Relaxed crystal structures

Sr2FeMoO6 (C2/m), relaxed in r2SCAN+U:
{"group": "C2/m", "cell": {"a": 7.81, "b": 8.103, "c": 5.529, "beta": 134.35}, "sites": [["Sr", "4g", 0, 0.2491, 0], ["Fe", "2c", 0, 0, 0.5], ["Mo", "2d", 0, 0.5, 0.5], ["O", "4h", 0, 0.2626, 0.5], ["O", "4i", 0.2189, 0, 0.0251], ["O", "4i", 0.3029, 0, 0.5905]]}

Sr2FeMoO6 (I4/m), relaxed in r2SCAN:
{"group": "I4/m", "cell": {"a": 5.559, "c": 7.93}, "sites": [["Sr", "4d", 0, 0.5, 0.25], ["Fe", "2a", 0, 0, 0], ["Mo", "2b", 0, 0, 0.5], ["O", "4e", 0, 0, 0.2553], ["O", "8h", 0.2854, 0.2254, 0]]}

CdFeMo2O8 (I-4), relaxed in r2SCAN+U:
{"group": "I-4", "cell": {"a": 5.094, "c": 10.892}, "sites": [["Mo", "2a", 0, 0, 0], ["Mo", "2c", 0, 0.5, 0.25], ["Fe", "2b", 0, 0, 0.5], ["Cd", "2d", 0, 0.5, 0.75], ["O", "8g", 0.2457, 0.1653, 0.0868], ["O", "8g", 0.1508, 0.249, 0.3403]]}

FeMoO4·H2O (C2/c), relaxed in r2SCAN+U:
{"group": "C2/c", "cell": {"a": 7.15, "b": 8.718, "c": 8.017, "beta": 117.54}, "sites": [["Fe", "4b", 0, 0.5, 0], ["Mo", "4e", 0, 0.1743, 0.25], ["O", "8f", 0.201, 0.0606, 0.424], ["O", "8f", 0.1196, 0.2892, 0.1445], ["O", "4e", 0, 0.6313, 0.25], ["H", "8f", 0.1234, 0.6996, 0.302]]}

Ca2FeMoO6 (P21/c), relaxed in r2SCAN+U:
{"group": "P2_1/n", "cell": {"a": 5.422, "b": 5.635, "c": 7.646, "beta": 89.17}, "sites": [["Ca", "4e", 0.9846, 0.0603, 0.247], ["Fe", "2c", 0, 0.5, 0], ["Mo", "2b", 0.5, 0, 0], ["O", "4e", 0.097, 0.4709, 0.2575], ["O", "4e", 0.6835, 0.2832, 0.0514], ["O", "4e", 0.2137, 0.1872, 0.9531]]}
